Relaxed structures: I4/mcm Zr2Ni(110) on Cmc21 Al4CO4(110)

2 cells of Zr2Ni(110) on 1 of Al4CO4(110), with [001] along [1-10]; the film is strained by −0.5% and −2.1% in the plane and +1.5% along its normal. The learned potential PET-MAD placed the film on the substrate, for up to three pairs of terminations. DFT then relaxed up to 6 Å on each side of the interface, with the rest of the substrate held and the rest of the film rigid, and the same atoms of each slab alone.

The interface (32 Al, 8 C, 12 Ni, 32 O and 24 Zr atoms), relaxed in r2SCAN+rVV10:
108
Lattice="5.126 0 0 0 9.0732 0 0 0 46.08" pbc="T T F"
O 0.474 2.805 6.771
Al 4.39 1.924 7.594
Al 1.533 3.632 7.795
O 4.766 0.342 8.058
C 3.118 2.967 8.582
O 0.58 4.894 8.626
O 3.067 6.008 8.725
Al 3.996 4.625 9.199
Al 1.474 6.336 9.172
Al 4.904 9.049 9.734
Al 2.468 1.869 10.023
O 3.256 0.305 10.409
O 0.736 1.397 10.431
C 0.732 7.489 10.438
O 4.222 4.814 10.992
Al 2.175 8.342 11.408
O 2.462 2.725 11.598
Al 4.776 6.43 11.581
Al 0.98 1.893 12.181
O 3.298 7.243 12.174
Al 3.605 3.798 12.365
O 1.604 0.299 12.791
C 5.036 2.943 13.343
O 5.043 5.942 13.347
O 2.533 4.835 13.417
Al 3.314 6.432 13.763
Al 0.853 4.527 13.979
Al 1.713 9.064 14.559
Al 4.379 1.895 14.774
O 0.034 0.299 15.12
O 2.65 1.405 15.191
C 2.657 7.48 15.195
O 0.963 4.835 15.746
Al 4.091 8.337 16.162
Al 1.576 6.432 16.341
O 4.395 2.708 16.367
Al 2.912 1.895 16.949
O 0.093 7.245 16.923
Al 0.397 3.8 17.128
O 3.525 0.299 17.543
C 1.831 2.943 18.095
O 1.838 5.942 18.099
O 4.454 4.835 18.17
Al 0.11 6.432 18.515
Al 2.775 4.527 18.731
Al 3.635 9.064 19.311
Al 1.174 1.895 19.527
O 1.955 0.299 19.872
O 4.572 1.405 19.943
C 4.578 7.48 19.947
O 2.918 4.813 20.51
Al 0.903 8.336 20.895
O 1.15 2.754 21.102
Al 3.517 6.414 21.11
Al 4.806 1.914 21.705
O 2.03 7.245 21.669
Al 2.313 3.784 21.897
O 0.421 0.355 22.241
C 3.703 2.902 22.924
O 1.223 4.867 22.866
O 3.745 5.922 22.889
Al 1.997 6.44 23.254
Al 4.702 4.472 23.465
Al 0.525 0.095 23.981
O 3.914 0.282 24.36
Al 3.136 1.938 24.551
C 1.354 7.551 24.708
O 1.355 1.481 24.799
O 0 4.439 25.23
Al 3.148 8.082 25.301
O 3.867 6.491 25.764
Al 0.586 6.127 25.893
Zr 0.967 2.849 26.487
Zr 3.487 4.44 26.817
Zr 1.091 8.791 27.116
Zr 3.687 7.25 27.81
Zr 3.641 1.388 27.949
Zr 1.085 5.795 28.742
Ni 4.851 3.566 29.035
Ni 2.356 3.529 29.079
Ni 2.302 8.315 29.552
Ni 4.943 8.329 29.592
Zr 1.058 1.513 29.888
Zr 3.618 5.661 30.312
Zr 3.623 2.751 31.588
Zr 1.056 4.262 31.687
Zr 1.053 7.211 31.714
Zr 3.61 8.839 31.756
Zr 1.048 1.246 33.177
Zr 3.611 5.782 33.177
Ni 2.33 3.514 33.986
Ni 4.891 3.514 33.987
Ni 2.328 8.05 33.987
Ni 4.893 8.051 33.986
Zr 3.609 1.247 34.806
Zr 1.046 5.784 34.806
Zr 1.043 2.727 36.342
Zr 3.606 4.304 36.348
Zr 3.606 7.264 36.342
Zr 1.043 8.841 36.348
Zr 3.608 1.248 37.76
Zr 1.045 5.785 37.76
Ni 2.323 3.52 38.628
Ni 4.888 3.519 38.629
Ni 2.325 8.055 38.629
Ni 4.886 8.056 38.628
Zr 1.045 1.252 39.292
Zr 3.608 5.788 39.292

The strained slab of I4/mcm Zr2Ni(110) alone (12 Ni and 24 Zr atoms), relaxed in r2SCAN+rVV10:
36
Lattice="5.126 0 0 0 9.0732 0 0 0 25.6" pbc="T T F"
Zr 1.071 2.691 6.742
Zr 3.633 4.415 6.76
Zr 3.634 7.234 6.753
Zr 1.069 8.957 6.753
Zr 3.633 1.29 7.991
Zr 1.071 5.826 7.996
Ni 2.351 3.552 8.91
Ni 4.916 3.552 8.909
Ni 2.353 8.09 8.91
Ni 4.914 8.089 8.911
Zr 1.071 1.282 9.716
Zr 3.634 5.817 9.722
Zr 3.634 2.767 11.207
Zr 1.071 4.328 11.21
Zr 1.071 7.302 11.209
Zr 3.634 8.864 11.209
Zr 1.07 1.279 12.736
Zr 3.633 5.815 12.736
Ni 2.353 3.547 13.546
Ni 4.914 3.547 13.547
Ni 2.351 8.083 13.547
Ni 4.916 8.084 13.546
Zr 3.632 1.28 14.366
Zr 1.069 5.816 14.366
Zr 1.065 2.76 15.902
Zr 3.628 4.337 15.908
Zr 3.628 7.296 15.902
Zr 1.065 8.873 15.908
Zr 3.631 1.281 17.32
Zr 1.068 5.818 17.32
Ni 2.345 3.553 18.188
Ni 4.91 3.551 18.189
Ni 2.347 8.088 18.189
Ni 4.908 8.089 18.188
Zr 1.068 1.284 18.852
Zr 3.631 5.821 18.852

The interface (32 Al, 8 C, 12 Ni, 32 O and 24 Zr atoms), relaxed in r2SCAN+rVV10:
108
Lattice="5.126 0 0 0 9.0732 0 0 0 46.08" pbc="T T F"
O 0.474 2.805 6.847
Al 4.39 1.924 7.67
Al 1.533 3.632 7.871
O 4.766 0.342 8.134
C 3.118 2.967 8.659
O 0.58 4.894 8.702
O 3.067 6.008 8.801
Al 1.474 6.336 9.248
Al 3.996 4.625 9.275
Al 4.904 9.049 9.81
Al 2.468 1.869 10.099
O 3.256 0.305 10.485
O 0.736 1.397 10.507
C 0.732 7.489 10.514
O 4.222 4.814 11.068
Al 2.175 8.342 11.484
O 2.462 2.725 11.674
Al 4.776 6.43 11.657
Al 0.98 1.893 12.257
O 3.298 7.243 12.25
Al 3.605 3.798 12.441
O 1.604 0.299 12.867
C 5.036 2.943 13.419
O 5.043 5.942 13.423
O 2.533 4.835 13.493
Al 3.314 6.432 13.839
Al 0.853 4.527 14.055
Al 1.713 9.064 14.635
Al 4.379 1.895 14.851
O 0.034 0.299 15.196
O 2.65 1.405 15.267
C 2.657 7.48 15.271
O 0.963 4.835 15.822
Al 4.091 8.337 16.238
O 4.395 2.708 16.443
Al 1.576 6.432 16.417
Al 2.912 1.895 17.025
O 0.093 7.245 16.999
Al 0.397 3.8 17.204
O 3.525 0.299 17.62
C 1.831 2.943 18.171
O 4.454 4.835 18.246
O 1.838 5.942 18.175
Al 0.11 6.432 18.591
Al 2.775 4.527 18.807
Al 3.635 9.064 19.387
Al 1.174 1.895 19.603
O 1.955 0.299 19.948
O 4.572 1.405 20.019
C 4.578 7.48 20.023
O 2.936 4.758 20.585
Al 0.902 8.312 20.961
Al 3.534 6.378 21.137
O 1.183 2.7 21.216
O 2.038 7.199 21.676
Al 4.811 1.899 21.803
Al 2.35 3.746 22.007
O 0.306 0.286 22.324
O 3.816 5.912 22.88
O 1.295 4.834 22.985
C 3.756 2.894 23.071
Al 2.106 6.423 23.278
Al 4.751 4.51 23.575
Al 0.589 0.024 24.03
Al 3.178 2.015 24.739
C 1.533 7.56 24.656
O 1.525 1.338 24.841
O 4.181 0.446 24.975
O 4.912 4.789 25.306
Al 2.996 8.289 25.729
Al 0.65 6.346 25.87
O 4.075 6.937 25.994
Zr 0.655 0.872 26.813
Zr 3.418 5.026 26.831
Ni 2.037 2.922 27.751
Ni 4.534 2.883 27.822
Ni 1.845 7.567 27.843
Ni 4.425 7.539 27.868
Zr 3.19 0.699 28.68
Zr 0.788 5.213 28.721
Zr 0.719 2.264 30.133
Zr 0.652 8.327 30.092
Zr 3.299 3.762 30.157
Zr 3.252 6.738 30.164
Zr 3.26 0.721 31.675
Zr 0.691 5.261 31.678
Ni 1.977 2.987 32.476
Ni 4.542 2.988 32.475
Ni 1.978 7.524 32.475
Ni 4.54 7.524 32.476
Zr 0.696 0.719 33.285
Zr 3.259 5.255 33.285
Zr 3.257 2.207 34.805
Zr 0.694 3.768 34.807
Zr 0.694 6.744 34.805
Zr 3.257 8.304 34.807
Zr 0.694 0.721 36.331
Zr 3.257 5.258 36.331
Ni 1.98 2.992 37.115
Ni 4.54 2.993 37.116
Ni 1.977 7.529 37.116
Ni 4.543 7.529 37.115
Zr 3.258 0.724 38.09
Zr 0.695 5.26 38.09
Zr 0.697 2.135 39.252
Zr 3.258 3.855 39.276
Zr 3.26 6.672 39.252
Zr 0.695 8.392 39.276

The strained slab of I4/mcm Zr2Ni(110) alone (12 Ni and 24 Zr atoms), relaxed in r2SCAN+rVV10:
36
Lattice="5.126 0 0 0 9.0732 0 0 0 25.6" pbc="T T F"
Zr 0.694 0.693 6.807
Zr 3.257 5.229 6.807
Ni 1.975 2.961 7.373
Ni 4.538 2.961 7.373
Ni 1.975 7.497 7.373
Ni 4.538 7.497 7.373
Zr 3.257 0.692 8.305
Zr 0.694 5.228 8.305
Zr 0.694 2.178 9.706
Zr 3.257 3.741 9.706
Zr 3.257 6.715 9.706
Zr 0.694 8.278 9.706
Zr 3.257 0.691 11.27
Zr 0.694 5.228 11.27
Ni 1.975 2.959 12.052
Ni 4.539 2.959 12.051
Ni 1.976 7.496 12.051
Ni 4.538 7.495 12.052
Zr 0.694 0.691 12.861
Zr 3.257 5.227 12.861
Zr 3.255 2.179 14.381
Zr 0.692 3.739 14.383
Zr 0.692 6.715 14.381
Zr 3.255 8.276 14.383
Zr 0.692 0.693 15.907
Zr 3.255 5.229 15.907
Ni 1.978 2.963 16.691
Ni 4.538 2.964 16.692
Ni 1.975 7.501 16.692
Ni 4.541 7.5 16.691
Zr 3.256 0.695 17.666
Zr 0.693 5.232 17.666
Zr 0.695 2.107 18.828
Zr 3.258 6.643 18.828
Zr 3.256 3.827 18.852
Zr 0.693 8.363 18.852
